Relaxed structures from a DFT study of an adlayer of atomic Br on N/Ti-terminated TiN(100)

They can include metastable forms and reference structures, such as a clean host or a free molecule. Learned potentials proposed many of the starting structures, and made any amorphous part.

A slab (BrN48Ti48), relaxed in rev-vdW-DF2 with the first 48 atoms held:
97
Lattice="10.7848 0 0 -4.148 9.9552 0 0 0 22.5" pbc="T T F"
N 0.01 0 6
Ti 2.084 0.415 6
N 4.158 0.83 6
Ti 6.232 1.244 6
N 8.306 1.659 6
Ti -0.405 2.074 6
N 1.669 2.489 6
Ti 3.743 2.904 6
N 5.817 3.318 6
Ti 7.891 3.733 6
N -0.82 4.148 6
Ti 1.254 4.563 6
N 3.328 4.978 6
Ti 5.402 5.392 6
N 7.476 5.807 6
Ti -1.234 6.222 6
N 0.84 6.637 6
Ti 2.914 7.052 6
N 4.988 7.466 6
Ti 7.062 7.881 6
N -1.649 8.296 6
Ti 0.425 8.711 6
N 2.499 9.126 6
Ti 4.573 9.54 6
Ti 0.01 0 8.115
N 2.084 0.415 8.115
Ti 4.158 0.83 8.115
N 6.232 1.244 8.115
Ti 8.306 1.659 8.115
N -0.405 2.074 8.115
Ti 1.669 2.489 8.115
N 3.743 2.904 8.115
Ti 5.817 3.318 8.115
N 7.891 3.733 8.115
Ti -0.82 4.148 8.115
N 1.254 4.563 8.115
Ti 3.328 4.978 8.115
N 5.402 5.392 8.115
Ti 7.476 5.807 8.115
N -1.234 6.222 8.115
Ti 0.84 6.637 8.115
N 2.914 7.052 8.115
Ti 4.988 7.466 8.115
N 7.062 7.881 8.115
Ti -1.649 8.296 8.115
N 0.425 8.711 8.115
Ti 2.499 9.126 8.115
N 4.573 9.54 8.115
N 0.01 0 10.247
Ti 2.083 0.442 10.222
N 4.155 0.831 10.247
Ti 6.224 1.239 10.222
N 8.31 1.66 10.244
Ti -0.379 2.083 10.222
Ti 3.718 2.894 10.222
N 5.813 3.317 10.244
Ti 7.898 3.739 10.223
N -0.817 4.146 10.247
Ti 1.256 4.536 10.222
N 3.328 4.978 10.247
Ti 5.406 5.396 10.225
N 7.477 5.806 10.243
Ti -1.237 6.213 10.222
N 0.84 6.633 10.244
Ti 2.915 7.057 10.225
N 4.987 7.466 10.245
Ti 7.06 7.876 10.225
N -1.65 8.3 10.244
Ti 0.427 8.72 10.222
N 2.498 9.126 10.243
Ti 4.568 9.537 10.225
N 1.669 2.489 10.268
Ti 0.013 0.006 12.244
Ti 4.151 0.834 12.246
Ti 8.303 1.658 12.234
Ti 5.82 3.319 12.234
Ti -0.812 4.143 12.246
Ti 3.324 4.971 12.244
Ti 7.479 5.805 12.24
Ti 0.84 6.639 12.234
Ti 4.987 7.466 12.241
Ti -1.649 8.293 12.234
Ti 2.496 9.128 12.24
N 2.085 0.398 12.343
N -0.421 2.069 12.343
N 3.759 2.909 12.343
N 1.253 4.58 12.342
N 6.232 1.246 12.382
Ti 1.668 2.489 12.429
N 7.891 3.731 12.382
N 5.403 5.391 12.384
N -1.233 6.223 12.382
N 2.912 7.052 12.384
N 7.063 7.881 12.384
N 0.423 8.71 12.382
N 4.572 9.541 12.384
Br 1.669 2.49 14.969

A slab (BrN48Ti48), relaxed in rev-vdW-DF2 with the first 48 atoms held:
97
Lattice="10.7848 0 0 -4.148 9.9552 0 0 0 22.5" pbc="T T F"
N 0.01 0 6
Ti 2.084 0.415 6
N 4.158 0.83 6
Ti 6.232 1.244 6
N 8.306 1.659 6
Ti -0.405 2.074 6
N 1.669 2.489 6
Ti 3.743 2.904 6
N 5.817 3.318 6
Ti 7.891 3.733 6
N -0.82 4.148 6
Ti 1.254 4.563 6
N 3.328 4.978 6
Ti 5.402 5.392 6
N 7.476 5.807 6
Ti -1.234 6.222 6
N 0.84 6.637 6
Ti 2.914 7.052 6
N 4.988 7.466 6
Ti 7.062 7.881 6
N -1.649 8.296 6
Ti 0.425 8.711 6
N 2.499 9.126 6
Ti 4.573 9.54 6
Ti 0.01 0 8.115
N 2.084 0.415 8.115
Ti 4.158 0.83 8.115
N 6.232 1.244 8.115
Ti 8.306 1.659 8.115
N -0.405 2.074 8.115
Ti 1.669 2.489 8.115
N 3.743 2.904 8.115
Ti 5.817 3.318 8.115
N 7.891 3.733 8.115
Ti -0.82 4.148 8.115
N 1.254 4.563 8.115
Ti 3.328 4.978 8.115
N 5.402 5.392 8.115
Ti 7.476 5.807 8.115
N -1.234 6.222 8.115
Ti 0.84 6.637 8.115
N 2.914 7.052 8.115
Ti 4.988 7.466 8.115
N 7.062 7.881 8.115
Ti -1.649 8.296 8.115
N 0.425 8.711 8.115
Ti 2.499 9.126 8.115
N 4.573 9.54 8.115
Ti 2.081 0.404 10.222
N 4.159 0.826 10.244
Ti 6.235 1.251 10.225
N 8.306 1.659 10.245
Ti -0.408 2.067 10.225
N 1.669 2.492 10.245
Ti 3.747 2.914 10.222
N 5.816 3.319 10.242
Ti 7.886 3.727 10.225
N -0.819 4.148 10.248
Ti 1.254 4.592 10.223
N 3.326 4.979 10.246
Ti 5.394 5.385 10.222
N 7.48 5.808 10.244
Ti -1.208 6.232 10.223
Ti 2.887 7.041 10.223
N 4.984 7.465 10.245
Ti 7.07 7.888 10.222
N -1.646 8.294 10.246
Ti 0.425 8.682 10.223
N 2.499 9.125 10.248
Ti 4.578 9.546 10.225
N -4.137 9.954 10.242
N 0.84 6.636 10.269
Ti 4.158 0.832 12.233
Ti 8.306 1.659 12.241
Ti 1.669 2.486 12.233
Ti 5.814 3.32 12.239
Ti -0.815 4.154 12.244
Ti 3.321 4.982 12.246
Ti 7.474 5.806 12.233
Ti 4.99 7.467 12.233
Ti -1.642 8.291 12.246
Ti 2.495 9.119 12.244
Ti -4.134 9.952 12.24
N 1.256 4.545 12.343
N -1.25 6.216 12.344
N 2.93 7.056 12.343
N 0.424 8.727 12.344
N 2.086 0.416 12.382
N 6.231 1.244 12.384
N -0.403 2.074 12.384
N 3.741 2.902 12.381
N 7.891 3.734 12.384
N 5.403 5.395 12.381
Ti 0.84 6.636 12.432
N 7.061 7.878 12.382
N 4.573 9.538 12.384
Br 0.847 6.632 14.973

A slab (Br2N48Ti48), relaxed in rev-vdW-DF2 with the first 48 atoms held:
98
Lattice="10.7848 0 0 -4.148 9.9552 0 0 0 22.5" pbc="T T F"
N 0.01 0 6
Ti 2.084 0.415 6
N 4.158 0.83 6
Ti 6.232 1.244 6
N 8.306 1.659 6
Ti -0.405 2.074 6
N 1.669 2.489 6
Ti 3.743 2.904 6
N 5.817 3.318 6
Ti 7.891 3.733 6
N -0.82 4.148 6
Ti 1.254 4.563 6
N 3.328 4.978 6
Ti 5.402 5.392 6
N 7.476 5.807 6
Ti -1.234 6.222 6
N 0.84 6.637 6
Ti 2.914 7.052 6
N 4.988 7.466 6
Ti 7.062 7.881 6
N -1.649 8.296 6
Ti 0.425 8.711 6
N 2.499 9.126 6
Ti 4.573 9.54 6
Ti 0.01 0 8.115
N 2.084 0.415 8.115
Ti 4.158 0.83 8.115
N 6.232 1.244 8.115
Ti 8.306 1.659 8.115
N -0.405 2.074 8.115
Ti 1.669 2.489 8.115
N 3.743 2.904 8.115
Ti 5.817 3.318 8.115
N 7.891 3.733 8.115
Ti -0.82 4.148 8.115
N 1.254 4.563 8.115
Ti 3.328 4.978 8.115
N 5.402 5.392 8.115
Ti 7.476 5.807 8.115
N -1.234 6.222 8.115
Ti 0.84 6.637 8.115
N 2.914 7.052 8.115
Ti 4.988 7.466 8.115
N 7.062 7.881 8.115
Ti -1.649 8.296 8.115
N 0.425 8.711 8.115
Ti 2.499 9.126 8.115
N 4.573 9.54 8.115
Ti 2.084 0.447 10.223
N 4.155 0.832 10.248
Ti 6.223 1.234 10.224
N 8.309 1.663 10.246
Ti -0.377 2.091 10.222
Ti 3.713 2.892 10.223
N 5.814 3.317 10.248
Ti 7.896 3.765 10.222
N -0.82 4.148 10.249
Ti 1.249 4.531 10.222
N 3.331 4.979 10.248
Ti 5.432 5.404 10.223
Ti -1.262 6.205 10.222
N 0.837 6.632 10.246
Ti 2.923 7.062 10.224
N 4.991 7.464 10.248
Ti 7.062 7.849 10.223
N -1.649 8.299 10.248
Ti 0.431 8.723 10.224
N 2.499 9.126 10.242
Ti 4.567 9.528 10.224
N -4.138 9.952 10.248
N 1.668 2.489 10.269
N 7.477 5.807 10.269
Ti 0.013 0.009 12.24
Ti 4.152 0.834 12.249
Ti 8.302 1.653 12.23
Ti 5.824 3.325 12.24
Ti 3.321 4.971 12.24
Ti 0.843 6.643 12.23
Ti 4.994 7.462 12.249
Ti -1.652 8.287 12.24
Ti 2.499 9.126 12.242
N 2.084 0.398 12.339
N -0.422 2.069 12.339
N 3.759 2.91 12.339
N 7.893 3.715 12.339
Ti -0.82 4.148 12.254
N 1.253 4.581 12.339
N 5.387 5.386 12.339
N -1.217 6.227 12.339
N 7.061 7.898 12.339
N 6.233 1.247 12.379
Ti 1.666 2.491 12.449
Ti 7.479 5.805 12.449
N 2.912 7.049 12.379
N 0.423 8.709 12.379
N 4.574 9.543 12.379
Br 1.677 2.485 14.952
Br 7.47 5.813 14.952

A slab (Br2N48Ti48), relaxed in rev-vdW-DF2 with the first 48 atoms held:
98
Lattice="10.7848 0 0 -4.148 9.9552 0 0 0 22.5" pbc="T T F"
N 0.01 0 6
Ti 2.084 0.415 6
N 4.158 0.83 6
Ti 6.232 1.244 6
N 8.306 1.659 6
Ti -0.405 2.074 6
N 1.669 2.489 6
Ti 3.743 2.904 6
N 5.817 3.318 6
Ti 7.891 3.733 6
N -0.82 4.148 6
Ti 1.254 4.563 6
N 3.328 4.978 6
Ti 5.402 5.392 6
N 7.476 5.807 6
Ti -1.234 6.222 6
N 0.84 6.637 6
Ti 2.914 7.052 6
N 4.988 7.466 6
Ti 7.062 7.881 6
N -1.649 8.296 6
Ti 0.425 8.711 6
N 2.499 9.126 6
Ti 4.573 9.54 6
Ti 0.01 0 8.115
N 2.084 0.415 8.115
Ti 4.158 0.83 8.115
N 6.232 1.244 8.115
Ti 8.306 1.659 8.115
N -0.405 2.074 8.115
Ti 1.669 2.489 8.115
N 3.743 2.904 8.115
Ti 5.817 3.318 8.115
N 7.891 3.733 8.115
Ti -0.82 4.148 8.115
N 1.254 4.563 8.115
Ti 3.328 4.978 8.115
N 5.402 5.392 8.115
Ti 7.476 5.807 8.115
N -1.234 6.222 8.115
Ti 0.84 6.637 8.115
N 2.914 7.052 8.115
Ti 4.988 7.466 8.115
N 7.062 7.881 8.115
Ti -1.649 8.296 8.115
N 0.425 8.711 8.115
Ti 2.499 9.126 8.115
N 4.573 9.54 8.115
Ti 2.056 0.41 10.224
N 4.153 0.828 10.246
Ti 6.238 1.244 10.223
N 8.308 1.661 10.247
Ti -0.402 2.054 10.22
N 1.668 2.489 10.247
Ti 3.743 2.904 10.226
N 5.818 3.318 10.247
Ti 7.888 3.753 10.221
N -0.821 4.146 10.247
Ti 1.248 4.563 10.223
N 3.333 4.979 10.246
Ti 5.43 5.397 10.224
Ti -1.263 6.222 10.222
N 0.834 6.636 10.244
Ti 2.917 7.053 10.223
Ti 7.061 7.881 10.227
Ti 0.421 8.709 10.223
N 2.504 9.126 10.244
Ti 4.601 9.541 10.222
N 7.475 5.811 10.27
N 4.989 7.465 10.251
N -1.651 8.298 10.251
N -4.137 9.952 10.27
Ti 4.162 0.831 12.237
Ti 8.312 1.651 12.24
Ti 1.663 2.485 12.245
Ti 5.823 3.322 12.246
Ti -0.826 4.157 12.241
Ti 3.324 4.976 12.237
Ti 0.841 6.639 12.235
Ti 2.497 9.123 12.235
N 2.099 0.42 12.34
N -0.409 2.09 12.331
N 7.895 3.717 12.331
N 5.386 5.387 12.34
N -1.22 6.225 12.339
Ti 4.995 7.466 12.252
N 7.061 7.881 12.318
Ti -1.657 8.295 12.252
N 4.558 9.537 12.339
N 6.233 1.243 12.379
N 3.743 2.903 12.381
N 1.253 4.564 12.379
N 2.913 7.051 12.379
N 0.425 8.711 12.379
Ti 0.009 0.004 12.454
Ti 7.476 5.802 12.452
Br 0.006 0.046 14.947
Br 7.48 5.758 14.945

A slab (Br2N48Ti48), relaxed in rev-vdW-DF2 with the first 48 atoms held:
98
Lattice="10.7848 0 0 -4.148 9.9552 0 0 0 22.5" pbc="T T F"
N 0.01 0 6
Ti 2.084 0.415 6
N 4.158 0.83 6
Ti 6.232 1.244 6
N 8.306 1.659 6
Ti -0.405 2.074 6
N 1.669 2.489 6
Ti 3.743 2.904 6
N 5.817 3.318 6
Ti 7.891 3.733 6
N -0.82 4.148 6
Ti 1.254 4.563 6
N 3.328 4.978 6
Ti 5.402 5.392 6
N 7.476 5.807 6
Ti -1.234 6.222 6
N 0.84 6.637 6
Ti 2.914 7.052 6
N 4.988 7.466 6
Ti 7.062 7.881 6
N -1.649 8.296 6
Ti 0.425 8.711 6
N 2.499 9.126 6
Ti 4.573 9.54 6
Ti 0.01 0 8.115
N 2.084 0.415 8.115
Ti 4.158 0.83 8.115
N 6.232 1.244 8.115
Ti 8.306 1.659 8.115
N -0.405 2.074 8.115
Ti 1.669 2.489 8.115
N 3.743 2.904 8.115
Ti 5.817 3.318 8.115
N 7.891 3.733 8.115
Ti -0.82 4.148 8.115
N 1.254 4.563 8.115
Ti 3.328 4.978 8.115
N 5.402 5.392 8.115
Ti 7.476 5.807 8.115
N -1.234 6.222 8.115
Ti 0.84 6.637 8.115
N 2.914 7.052 8.115
Ti 4.988 7.466 8.115
N 7.062 7.881 8.115
Ti -1.649 8.296 8.115
N 0.425 8.711 8.115
Ti 2.499 9.126 8.115
N 4.573 9.54 8.115
N 0.009 -0.001 10.25
Ti 2.081 0.437 10.218
N 4.155 0.836 10.248
Ti 6.224 1.25 10.218
N 8.308 1.66 10.244
Ti -0.383 2.08 10.218
Ti 3.714 2.923 10.232
N 5.81 3.319 10.248
Ti 7.891 3.733 10.223
N -0.812 4.147 10.248
Ti 1.284 4.543 10.232
Ti 5.381 5.387 10.218
N 7.475 5.806 10.243
Ti -1.226 6.216 10.218
N 0.843 6.63 10.248
Ti 2.917 7.03 10.218
N 4.988 7.467 10.25
Ti 7.063 7.88 10.229
N -1.649 8.298 10.243
Ti 0.425 8.711 10.223
N 2.499 9.124 10.244
Ti 4.571 9.541 10.229
N 1.669 2.489 10.275
N 3.328 4.978 10.275
Ti 4.152 0.829 12.243
Ti 8.299 1.658 12.234
Ti 5.815 3.324 12.243
Ti -0.818 4.142 12.243
Ti 7.484 5.809 12.234
Ti 0.846 6.637 12.243
Ti -1.648 8.289 12.234
Ti 2.497 9.133 12.234
Ti 0.013 0.005 12.253
N 2.092 0.39 12.313
N -0.431 2.072 12.313
N 5.429 5.395 12.313
N 2.905 7.077 12.313
Ti 4.984 7.461 12.253
N 6.229 1.246 12.375
N 3.748 2.9 12.355
N 7.891 3.733 12.378
N 1.249 4.566 12.356
N -1.232 6.22 12.375
N 7.065 7.879 12.383
N 0.425 8.711 12.378
N 4.569 9.543 12.383
Ti 1.666 2.484 12.454
Ti 3.331 4.982 12.454
Br 1.45 2.159 14.93
Br 3.548 5.307 14.93

A slab (Br3N48Ti48), relaxed in rev-vdW-DF2 with the first 48 atoms held:
99
Lattice="10.7848 0 0 -4.148 9.9552 0 0 0 22.5" pbc="T T F"
N 0.01 0 6
Ti 2.084 0.415 6
N 4.158 0.83 6
Ti 6.232 1.244 6
N 8.306 1.659 6
Ti -0.405 2.074 6
N 1.669 2.489 6
Ti 3.743 2.904 6
N 5.817 3.318 6
Ti 7.891 3.733 6
N -0.82 4.148 6
Ti 1.254 4.563 6
N 3.328 4.978 6
Ti 5.402 5.392 6
N 7.476 5.807 6
Ti -1.234 6.222 6
N 0.84 6.637 6
Ti 2.914 7.052 6
N 4.988 7.466 6
Ti 7.062 7.881 6
N -1.649 8.296 6
Ti 0.425 8.711 6
N 2.499 9.126 6
Ti 4.573 9.54 6
Ti 0.01 0 8.115
N 2.084 0.415 8.115
Ti 4.158 0.83 8.115
N 6.232 1.244 8.115
Ti 8.306 1.659 8.115
N -0.405 2.074 8.115
Ti 1.669 2.489 8.115
N 3.743 2.904 8.115
Ti 5.817 3.318 8.115
N 7.891 3.733 8.115
Ti -0.82 4.148 8.115
N 1.254 4.563 8.115
Ti 3.328 4.978 8.115
N 5.402 5.392 8.115
Ti 7.476 5.807 8.115
N -1.234 6.222 8.115
Ti 0.84 6.637 8.115
N 2.914 7.052 8.115
Ti 4.988 7.466 8.115
N 7.062 7.881 8.115
Ti -1.649 8.296 8.115
N 0.425 8.711 8.115
Ti 2.499 9.126 8.115
N 4.573 9.54 8.115
Ti 2.054 0.398 10.222
N 4.155 0.826 10.249
Ti 6.236 1.279 10.222
Ti -0.409 2.04 10.222
N 1.672 2.493 10.249
Ti 3.773 2.921 10.222
Ti 7.861 3.716 10.222
N -0.823 4.144 10.249
Ti 1.258 4.597 10.222
Ti 5.398 5.358 10.222
N 7.479 5.811 10.249
Ti -1.205 6.239 10.222
Ti 2.883 7.035 10.222
N 4.985 7.462 10.249
Ti 7.066 7.916 10.222
Ti 0.42 8.677 10.222
N 2.501 9.13 10.249
Ti 4.603 9.558 10.222
N 0.009 0 10.269
N 8.306 1.659 10.252
N 5.817 3.319 10.269
N 3.328 4.978 10.252
N 0.839 6.637 10.269
N -1.649 8.296 10.252
Ti 4.165 0.841 12.236
Ti 1.661 2.478 12.236
Ti -0.813 4.159 12.236
Ti 7.469 5.796 12.236
Ti 4.994 7.478 12.236
Ti 2.491 9.115 12.236
N 2.1 0.421 12.336
N 6.232 1.227 12.336
Ti 8.306 1.659 12.256
N -0.406 2.092 12.336
N 3.726 2.897 12.336
N 7.907 3.739 12.336
N 1.255 4.545 12.336
Ti 3.328 4.977 12.256
N 5.401 5.41 12.336
N -1.251 6.216 12.336
N 2.93 7.058 12.336
N 7.062 7.863 12.336
Ti -1.649 8.296 12.256
N 0.424 8.729 12.336
N 4.556 9.534 12.336
Ti 0.01 -0.001 12.464
Ti 5.817 3.318 12.464
Ti 0.84 6.636 12.464
Br 0.004 0.003 14.939
Br 5.811 3.322 14.939
Br 0.834 6.641 14.939

A slab (Br3N48Ti48), relaxed in rev-vdW-DF2 with the first 48 atoms held:
99
Lattice="10.7848 0 0 -4.148 9.9552 0 0 0 22.5" pbc="T T F"
N 0.01 0 6
Ti 2.084 0.415 6
N 4.158 0.83 6
Ti 6.232 1.244 6
N 8.306 1.659 6
Ti -0.405 2.074 6
N 1.669 2.489 6
Ti 3.743 2.904 6
N 5.817 3.318 6
Ti 7.891 3.733 6
N -0.82 4.148 6
Ti 1.254 4.563 6
N 3.328 4.978 6
Ti 5.402 5.392 6
N 7.476 5.807 6
Ti -1.234 6.222 6
N 0.84 6.637 6
Ti 2.914 7.052 6
N 4.988 7.466 6
Ti 7.062 7.881 6
N -1.649 8.296 6
Ti 0.425 8.711 6
N 2.499 9.126 6
Ti 4.573 9.54 6
Ti 0.01 0 8.115
N 2.084 0.415 8.115
Ti 4.158 0.83 8.115
N 6.232 1.244 8.115
Ti 8.306 1.659 8.115
N -0.405 2.074 8.115
Ti 1.669 2.489 8.115
N 3.743 2.904 8.115
Ti 5.817 3.318 8.115
N 7.891 3.733 8.115
Ti -0.82 4.148 8.115
N 1.254 4.563 8.115
Ti 3.328 4.978 8.115
N 5.402 5.392 8.115
Ti 7.476 5.807 8.115
N -1.234 6.222 8.115
Ti 0.84 6.637 8.115
N 2.914 7.052 8.115
Ti 4.988 7.466 8.115
N 7.062 7.881 8.115
Ti -1.649 8.296 8.115
N 0.425 8.711 8.115
Ti 2.499 9.126 8.115
N 4.573 9.54 8.115
Ti 2.053 0.401 10.221
N 4.154 0.825 10.247
Ti 6.239 1.249 10.224
N 8.307 1.662 10.249
Ti -0.403 2.049 10.221
N 1.668 2.493 10.247
Ti 3.744 2.912 10.224
N 5.817 3.319 10.246
Ti 7.883 3.755 10.222
Ti 1.244 4.595 10.222
N 3.33 4.98 10.249
Ti 5.425 5.394 10.222
Ti -1.237 6.23 10.226
Ti 2.889 7.043 10.221
Ti 7.07 7.882 10.226
Ti 0.424 8.677 10.221
N 2.503 9.126 10.247
Ti 4.606 9.544 10.222
N -0.821 4.146 10.251
N 7.479 5.811 10.269
N 0.834 6.636 10.269
N 4.986 7.464 10.251
N -1.649 8.296 10.254
N -4.137 9.95 10.269
Ti 4.163 0.837 12.231
Ti 8.31 1.65 12.243
Ti 1.665 2.481 12.24
Ti 5.819 3.322 12.246
Ti -0.822 4.159 12.245
Ti 3.318 4.978 12.243
Ti 4.998 7.469 12.245
Ti 2.493 9.119 12.24
N 2.1 0.42 12.337
N -0.408 2.089 12.332
N 7.894 3.719 12.333
N 1.255 4.548 12.337
N 5.388 5.39 12.333
N -1.237 6.22 12.313
N 2.928 7.055 12.332
N 7.06 7.879 12.313
Ti -1.651 8.294 12.259
N 0.423 8.728 12.337
N 4.558 9.536 12.337
N 6.232 1.242 12.377
N 3.741 2.903 12.377
Ti 0.01 0.004 12.468
Ti 7.47 5.8 12.477
Ti 0.841 6.64 12.468
Br 0.006 0.021 14.939
Br 7.459 5.783 14.935
Br 0.857 6.643 14.939

A slab (Br3N48Ti48), relaxed in rev-vdW-DF2 with the first 48 atoms held:
99
Lattice="10.7848 0 0 -4.148 9.9552 0 0 0 22.5" pbc="T T F"
N 0.01 0 6
Ti 2.084 0.415 6
N 4.158 0.83 6
Ti 6.232 1.244 6
N 8.306 1.659 6
Ti -0.405 2.074 6
N 1.669 2.489 6
Ti 3.743 2.904 6
N 5.817 3.318 6
Ti 7.891 3.733 6
N -0.82 4.148 6
Ti 1.254 4.563 6
N 3.328 4.978 6
Ti 5.402 5.392 6
N 7.476 5.807 6
Ti -1.234 6.222 6
N 0.84 6.637 6
Ti 2.914 7.052 6
N 4.988 7.466 6
Ti 7.062 7.881 6
N -1.649 8.296 6
Ti 0.425 8.711 6
N 2.499 9.126 6
Ti 4.573 9.54 6
Ti 0.01 0 8.115
N 2.084 0.415 8.115
Ti 4.158 0.83 8.115
N 6.232 1.244 8.115
Ti 8.306 1.659 8.115
N -0.405 2.074 8.115
Ti 1.669 2.489 8.115
N 3.743 2.904 8.115
Ti 5.817 3.318 8.115
N 7.891 3.733 8.115
Ti -0.82 4.148 8.115
N 1.254 4.563 8.115
Ti 3.328 4.978 8.115
N 5.402 5.392 8.115
Ti 7.476 5.807 8.115
N -1.234 6.222 8.115
Ti 0.84 6.637 8.115
N 2.914 7.052 8.115
Ti 4.988 7.466 8.115
N 7.062 7.881 8.115
Ti -1.649 8.296 8.115
N 0.425 8.711 8.115
Ti 2.499 9.126 8.115
N 4.573 9.54 8.115
Ti 2.077 0.445 10.222
N 4.161 0.832 10.247
Ti 6.255 1.241 10.22
Ti -0.407 2.078 10.229
Ti 3.722 2.894 10.222
N 5.815 3.32 10.248
Ti 7.903 3.713 10.22
Ti 1.257 4.531 10.224
N 3.328 4.977 10.249
Ti 5.403 5.415 10.222
N 7.475 5.804 10.247
Ti -1.243 6.213 10.222
N 0.845 6.633 10.247
Ti 2.944 7.061 10.225
Ti 7.031 7.876 10.222
N -1.655 8.3 10.245
Ti 0.43 8.722 10.222
Ti 4.568 9.541 10.229
N 0.008 0.001 10.254
N 8.31 1.656 10.27
N 1.665 2.488 10.271
N -0.818 4.147 10.25
N 4.986 7.471 10.271
N 2.5 9.124 10.25
Ti 4.149 0.83 12.241
Ti 5.827 3.311 12.234
Ti 3.329 4.977 12.249
Ti 7.473 5.816 12.241
Ti 0.835 6.639 12.231
Ti -1.646 8.293 12.23
Ti 0.006 0.002 12.257
N 2.087 0.399 12.337
N 6.218 1.244 12.331
N -0.407 2.074 12.315
N 3.759 2.906 12.333
N 7.886 3.746 12.331
Ti -0.819 4.144 12.252
N 1.252 4.579 12.34
N 5.406 5.376 12.333
N 2.897 7.046 12.34
N 7.077 7.884 12.337
Ti 2.503 9.126 12.252
N 4.571 9.541 12.315
N -1.234 6.224 12.375
N 0.423 8.71 12.375
Ti 8.301 1.662 12.479
Ti 1.672 2.491 12.469
Ti 4.985 7.461 12.469
Br 8.287 1.671 14.936
Br 1.683 2.49 14.939
Br 4.991 7.452 14.94

A slab (Br3N48Ti48), relaxed in rev-vdW-DF2 with the first 48 atoms held:
99
Lattice="10.7848 0 0 -4.148 9.9552 0 0 0 22.5" pbc="T T F"
N 0.01 0 6
Ti 2.084 0.415 6
N 4.158 0.83 6
Ti 6.232 1.244 6
N 8.306 1.659 6
Ti -0.405 2.074 6
N 1.669 2.489 6
Ti 3.743 2.904 6
N 5.817 3.318 6
Ti 7.891 3.733 6
N -0.82 4.148 6
Ti 1.254 4.563 6
N 3.328 4.978 6
Ti 5.402 5.392 6
N 7.476 5.807 6
Ti -1.234 6.222 6
N 0.84 6.637 6
Ti 2.914 7.052 6
N 4.988 7.466 6
Ti 7.062 7.881 6
N -1.649 8.296 6
Ti 0.425 8.711 6
N 2.499 9.126 6
Ti 4.573 9.54 6
Ti 0.01 0 8.115
N 2.084 0.415 8.115
Ti 4.158 0.83 8.115
N 6.232 1.244 8.115
Ti 8.306 1.659 8.115
N -0.405 2.074 8.115
Ti 1.669 2.489 8.115
N 3.743 2.904 8.115
Ti 5.817 3.318 8.115
N 7.891 3.733 8.115
Ti -0.82 4.148 8.115
N 1.254 4.563 8.115
Ti 3.328 4.978 8.115
N 5.402 5.392 8.115
Ti 7.476 5.807 8.115
N -1.234 6.222 8.115
Ti 0.84 6.637 8.115
N 2.914 7.052 8.115
Ti 4.988 7.466 8.115
N 7.062 7.881 8.115
Ti -1.649 8.296 8.115
N 0.425 8.711 8.115
Ti 2.499 9.126 8.115
N 4.573 9.54 8.115
Ti 2.089 0.449 10.224
N 4.158 0.83 10.249
Ti 6.228 1.206 10.214
Ti -0.374 2.088 10.225
Ti 3.713 2.885 10.224
N 5.814 3.317 10.246
Ti 7.902 3.748 10.225
N -0.817 4.146 10.249
Ti 1.253 4.529 10.225
Ti 5.403 5.429 10.217
N 7.474 5.809 10.246
Ti -1.244 6.207 10.225
Ti 2.937 7.09 10.231
Ti 7.028 7.866 10.217
N -1.649 8.299 10.246
Ti 0.459 8.729 10.214
Ti 4.546 9.504 10.231
N 0.005 0 10.252
N 8.31 1.656 10.25
N 1.669 2.489 10.271
N 3.327 4.982 10.252
N 0.845 6.634 10.25
N 4.985 7.468 10.276
N 2.501 9.124 10.274
Ti 0.016 0.002 12.246
Ti 8.299 1.659 12.237
Ti 5.822 3.321 12.223
Ti 3.329 4.971 12.246
Ti 0.837 6.643 12.237
Ti -1.65 8.29 12.223
N 2.086 0.396 12.342
Ti 4.159 0.829 12.257
N 6.232 1.271 12.309
N -0.422 2.068 12.338
N 3.761 2.909 12.342
Ti -0.816 4.146 12.252
N 1.253 4.581 12.338
N 5.402 5.364 12.309
Ti 7.471 5.811 12.253
N 7.087 7.892 12.309
N 0.4 8.7 12.309
N 7.887 3.729 12.377
N -1.232 6.227 12.377
N 2.908 7.043 12.352
N 4.579 9.549 12.352
Ti 1.671 2.487 12.466
Ti 4.994 7.462 12.467
Ti 2.493 9.13 12.472
Br 1.647 2.503 14.945
Br 5.318 7.246 14.918
Br 2.201 9.324 14.922
